Relaxed structures from a DFT study of a free-standing (001) film of 6 cation layers cut from monoclinic (P21/c) HfO2; with 2 NH3 taken up on each face per 26 Å² cell

They can include metastable forms, forms that only their symmetry keeps from distorting, and reference structures, such as a clean host or a free molecule. Many lattices were held, and may come from another functional. Learned potentials proposed many of the starting structures, and made any amorphous part.

A film (12 H, 12 Hf, 4 N and 24 O atoms), relaxed in r2SCAN+rVV10:
52
Lattice="5.0868 0 0 0 5.1829 0 0 0 32.8" pbc="T T F"
H 2.641 1.517 7.016
H 2.068 5.163 7.048
N 2.09 0.858 7.553
H 4.326 3.935 7.641
H 1.124 1.184 7.672
H 3.104 3.05 8.282
N 3.803 3.753 8.491
O 4.608 1.187 8.866
H 0.53 5.138 9.189
O 1.153 4.402 9.464
Hf 3.024 0.258 9.71
Hf 0.008 2.741 10.113
O 1.839 1.842 10.291
O 3.564 3.964 11.113
O 4.063 1.279 11.367
O 0.739 3.394 12.065
Hf 2.489 2.399 12.296
Hf 4.706 4.964 12.736
O 1.373 0.814 12.942
O 3.132 3.844 13.709
O 3.64 1.345 13.92
O 0.329 4.373 14.656
Hf 2.082 0.223 14.886
Hf 4.276 2.808 15.322
O 0.943 1.783 15.548
O 2.711 3.938 16.296
O 3.221 1.255 16.503
O 4.989 3.41 17.251
Hf 1.656 2.385 17.478
Hf 3.85 4.97 17.914
O 0.517 0.82 18.143
O 2.292 3.848 18.88
O 2.8 1.349 19.09
O 4.559 4.379 19.858
Hf 1.226 0.229 20.063
Hf 3.443 2.794 20.504
O 0.106 1.799 20.734
O 1.869 3.915 21.432
O 2.368 1.229 21.686
O 4.093 3.351 22.508
Hf 0.837 2.452 22.686
Hf 2.908 4.936 23.089
O 4.78 0.791 23.335
H 0.315 0.055 23.611
O 1.324 4.006 23.933
N 2.129 1.441 24.308
H 2.829 2.143 24.517
H 4.809 4.01 25.128
H 1.607 1.258 25.158
N 3.843 4.336 25.247
H 3.866 0.032 25.752
H 3.292 3.677 25.784

A film (12 H, 12 Hf, 4 N and 24 O atoms), relaxed in r2SCAN+rVV10:
52
Lattice="5.0868 0 0 0 5.1829 0 0 0 32.8" pbc="T T F"
H 2.629 1.514 7.022
H 2.059 5.158 7.055
N 2.08 0.854 7.559
H 4.316 3.932 7.647
H 1.113 1.178 7.679
H 3.094 3.047 8.29
N 3.794 3.749 8.498
O 4.599 1.185 8.872
H 0.521 5.136 9.196
O 1.143 4.4 9.472
Hf 3.015 0.255 9.716
Hf 0 2.738 10.119
O 1.831 1.84 10.297
O 3.555 3.961 11.119
O 4.055 1.275 11.372
O 0.73 3.39 12.073
Hf 2.482 2.397 12.301
Hf 4.699 4.962 12.742
O 1.367 0.81 12.945
O 3.125 3.842 13.715
O 3.634 1.344 13.924
O 0.32 4.374 14.664
Hf 2.076 0.221 14.89
Hf 4.27 2.806 15.327
O 0.939 1.784 15.551
O 2.705 3.937 16.303
O 3.216 1.253 16.505
O 4.981 3.403 17.26
Hf 1.65 2.381 17.482
Hf 3.848 4.973 17.917
O 0.519 0.808 18.14
O 2.286 3.846 18.888
O 2.797 1.35 19.091
O 4.553 4.387 19.863
Hf 1.229 0.216 20.069
Hf 3.429 2.807 20.506
O 0.108 1.801 20.724
O 1.879 3.932 21.462
O 2.38 1.241 21.672
O 4.112 3.369 22.498
Hf 0.799 2.36 22.679
Hf 3.031 5.002 23.059
O 4.784 0.796 23.306
H 0.635 4.759 23.76
O 1.281 4.017 23.985
N 2.153 1.464 24.304
H 2.878 2.137 24.528
H 1.618 1.278 25.145
H 4.639 3.846 25.27
N 3.748 4.341 25.273
H 3.893 0.054 25.725
H 3.034 3.83 25.778

A film (12 H, 12 Hf, 4 N and 24 O atoms), relaxed in r2SCAN+rVV10:
52
Lattice="5.0868 0 0 0 5.1829 0 0 0 32.7" pbc="T T F"
H 2.887 1.36 6.983
H 2.036 5.131 7.032
N 2.176 0.843 7.487
H 1.282 1.333 7.492
H 4.307 3.906 7.615
H 3.047 3.047 8.233
N 3.772 3.721 8.456
O 4.644 1.168 8.774
H 0.203 0.425 9.001
O 1.139 4.39 9.456
Hf 2.894 0.183 9.701
Hf 0.038 2.825 10.082
O 1.814 1.818 10.26
O 3.545 3.944 11.087
O 4.046 1.252 11.296
O 0.728 3.38 12.039
Hf 2.496 2.379 12.252
Hf 4.697 4.97 12.69
O 1.375 0.795 12.892
O 3.129 3.836 13.668
O 3.641 1.341 13.867
O 0.318 4.383 14.622
Hf 2.079 0.213 14.839
Hf 4.277 2.805 15.274
O 0.95 1.789 15.49
O 2.712 3.935 16.253
O 3.224 1.249 16.448
O 4.986 3.395 17.21
Hf 1.659 2.379 17.426
Hf 3.857 4.971 17.861
O 0.531 0.801 18.078
O 2.295 3.844 18.833
O 2.807 1.349 19.032
O 4.561 4.389 19.808
Hf 1.239 0.214 20.01
Hf 3.439 2.805 20.448
O 0.12 1.803 20.662
O 1.889 3.932 21.404
O 2.391 1.24 21.613
O 4.122 3.367 22.44
Hf 0.81 2.359 22.619
Hf 3.042 5.001 22.999
O 4.796 0.794 23.244
H 0.646 4.759 23.7
O 1.292 4.017 23.926
N 2.165 1.464 24.243
H 2.89 2.137 24.465
H 1.63 1.28 25.086
H 4.653 3.852 25.208
N 3.759 4.341 25.213
H 3.898 0.053 25.668
H 3.048 3.824 25.717
